Relaxed structures: LaIn0.5Lu0.5O3/Ba0.5Pb0.5ZrO3 on LaSc0.75Lu0.25O3(001)

Each layer is strained to the substrate's lattice, and an alloy is one ordered cell. In a superlattice, the layers' middles were held while the interfaces relaxed.

Bulk LaIn0.5Lu0.5O3, strained in its (001) plane, started from a⁻a⁻c⁺ tilts (LaIn0.5Lu0.5O3), relaxed in r2SCAN:
{"group": "P2_1/c", "cell": {"a": 5.778, "b": 5.778, "c": 10.213, "beta": 124.05}, "sites": [["In", "2a", 0, 0, 0], ["La", "4e", 0.2334, 0.5451, 0.2476], ["Lu", "2d", 0.5, 0, 0.5], ["O", "4e", 0.1353, 0.6997, 0.9395], ["O", "4e", 0.233, 0.1983, 0.935], ["O", "4e", 0.3637, 0.5419, 0.7501]]}

Bulk LaIn0.5Lu0.5O3, strained in its (001) plane, started from a⁻a⁻c⁻ tilts (LaIn0.5Lu0.5O3), relaxed in r2SCAN:
{"group": "P-1", "cell": {"a": 5.778, "b": 5.778, "c": 5.885, "alpha": 118.92, "beta": 119.38, "gamma": 90.0}, "sites": [["In", "1a", 0, 0, 0], ["La", "2i", 0.2518, 0.7746, 0.5037], ["Lu", "1e", 0.5, 0.5, 0], ["O", "2i", 0.1765, 0.1747, 0.8551], ["O", "2i", 0.2503, 0.3715, 0.5007], ["O", "2i", 0.3219, 0.8258, 0.145]]}

Bulk Ba0.5Pb0.5ZrO3, strained in its (001) plane, started from a⁻a⁻c⁺ tilts (Ba0.5Pb0.5ZrO3), relaxed in r2SCAN:
{"group": "Cmcm", "cell": {"a": 8.171, "b": 8.171, "c": 8.509}, "sites": [["Ba", "4c", 0, 0.0102, 0.75], ["O", "8e", 0.2122, 0, 0], ["O", "8f", 0, 0.2863, 0.528], ["O", "8g", 0.2176, 0.2599, 0.25], ["Pb", "4c", 0, 0.4779, 0.25], ["Zr", "8d", 0.25, 0.25, 0]]}

Bulk Ba0.5Pb0.5ZrO3, strained in its (001) plane, started from a⁻a⁻c⁻ tilts (Ba0.5Pb0.5ZrO3), relaxed in r2SCAN:
{"group": "P2/c", "cell": {"a": 5.778, "b": 5.778, "c": 8.512, "beta": 90.25}, "sites": [["Ba", "2e", 0, 0.4976, 0.25], ["O", "2e", 0, 0.0152, 0.75], ["O", "2f", 0.5, 0.4655, 0.75], ["O", "4g", 0.2064, 0.2942, 0.0064], ["O", "4g", 0.2951, 0.2053, 0.4908], ["Pb", "2f", 0.5, 0.0227, 0.75], ["Zr", "2a", 0, 0, 0], ["Zr", "2b", 0.5, 0.5, 0]]}

A superlattice of the two layers (5 Ba, 6 In, 13 La, 7 Lu, 72 O, 6 Pb and 11 Zr atoms), relaxed in r2SCAN:
120
Lattice="5.778 0 0 0 5.778 0 0.1944 0 50.9006" pbc="T T T"
O 3.989 1.01 0.081
O 4.769 3.954 0.217
O 0.208 5.666 2.101
O 2.592 2.895 2.165
Pb 5.772 3.09 2.185
Ba 2.901 5.733 2.16
O 4.518 4.127 4.032
O 4.125 1.227 4.179
Zr 2.85 2.888 4.244
Zr 5.772 0.029 4.265
O 1.601 4.492 4.367
O 1.302 1.558 4.521
Ba 2.83 0.059 6.386
O 3.17 3.006 6.393
Pb 5.63 3.054 6.394
O 5.603 5.538 6.385
O 1.235 1.654 8.271
Zr 5.778 0 8.509
O 4.115 1.226 8.509
Zr 2.889 2.889 8.509
O 1.663 4.552 8.509
O 4.543 4.124 8.747
O 0.13 0.244 10.636
Pb 0.127 2.761 10.636
O 2.644 2.759 10.636
Ba 2.948 5.719 10.636
O 4.543 4.124 12.525
Zr 5.778 0 12.763
O 4.115 1.226 12.763
Zr 2.889 2.889 12.763
O 1.663 4.552 12.763
O 1.235 1.654 13.001
Ba 2.83 0.059 14.89
O 3.134 3.019 14.89
Pb 5.651 3.017 14.89
O 5.648 5.534 14.89
O 1.243 1.639 16.768
Zr 2.868 2.888 17.022
O 1.662 4.546 16.973
Zr 5.783 5.768 17.034
O 4.128 1.237 17.078
O 4.543 4.114 17.268
Pb 5.829 2.759 19.086
Ba 2.931 5.716 19.147
O 0.215 0.175 19.152
O 2.562 2.829 19.156
O 4.583 4.116 20.895
O 4.121 1.214 21.115
Zr 2.948 2.917 21.284
Zr 5.766 5.773 21.312
O 1.315 1.606 21.632
O 1.758 4.624 21.59
O 3.34 2.738 23.325
O 5.257 5.722 23.329
La 2.865 0.246 23.408
Pb 5.849 2.957 23.437
O 1.179 1.718 25.043
O 1.89 4.756 25.078
Lu 2.912 2.906 25.506
In 5.839 5.746 25.502
O 4.095 1.14 25.95
O 4.693 4.05 26.014
O 0.689 0.243 27.628
La 5.742 2.621 27.595
O 2.279 3.127 27.613
La 3.01 5.528 27.593
O 4.074 1.163 29.19
O 4.659 4.034 29.177
In 2.943 2.891 29.733
Lu 5.824 5.776 29.735
O 1.226 1.739 30.288
O 1.803 4.616 30.259
La 2.863 0.259 31.834
O 3.609 2.643 31.857
La 0.148 3.149 31.873
O 5.18 5.537 31.854
O 1.793 4.632 33.427
O 1.202 1.735 33.465
In 5.853 0 33.977
Lu 2.964 2.889 33.977
O 4.135 1.146 34.527
O 4.726 4.043 34.488
O 0.746 0.242 36.093
La 5.786 2.628 36.072
O 2.322 3.131 36.091
La 3.061 5.517 36.113
O 4.121 1.154 37.696
O 4.711 4.035 37.658
Lu 5.883 0 38.208
In 2.994 2.889 38.208
O 1.866 4.624 38.719
O 1.276 1.743 38.758
La 2.926 0.261 40.303
O 3.665 2.647 40.324
La 0.202 3.15 40.344
O 5.241 5.536 40.322
O 1.264 1.735 41.925
O 1.854 4.63 41.887
Lu 3.027 2.888 42.434
In 5.915 5.777 42.433
O 4.202 1.148 42.992
O 4.786 4.044 42.951
O 0.816 0.238 44.544
La 5.85 2.624 44.528
O 2.387 3.127 44.545
La 3.132 5.513 44.575
O 4.785 4.025 46.119
O 4.185 1.137 46.173
Lu 0.19 5.764 46.646
In 3.049 2.885 46.65
O 1.336 1.733 47.203
O 1.934 4.621 47.165
O 3.693 2.692 48.735
La 3.018 0.267 48.759
La 0.244 3.119 48.792
O 5.389 5.546 48.793
O 1.37 1.615 50.367
O 1.85 4.603 50.371
Zr 5.925 0.024 50.865
Lu 3.11 2.9 50.883
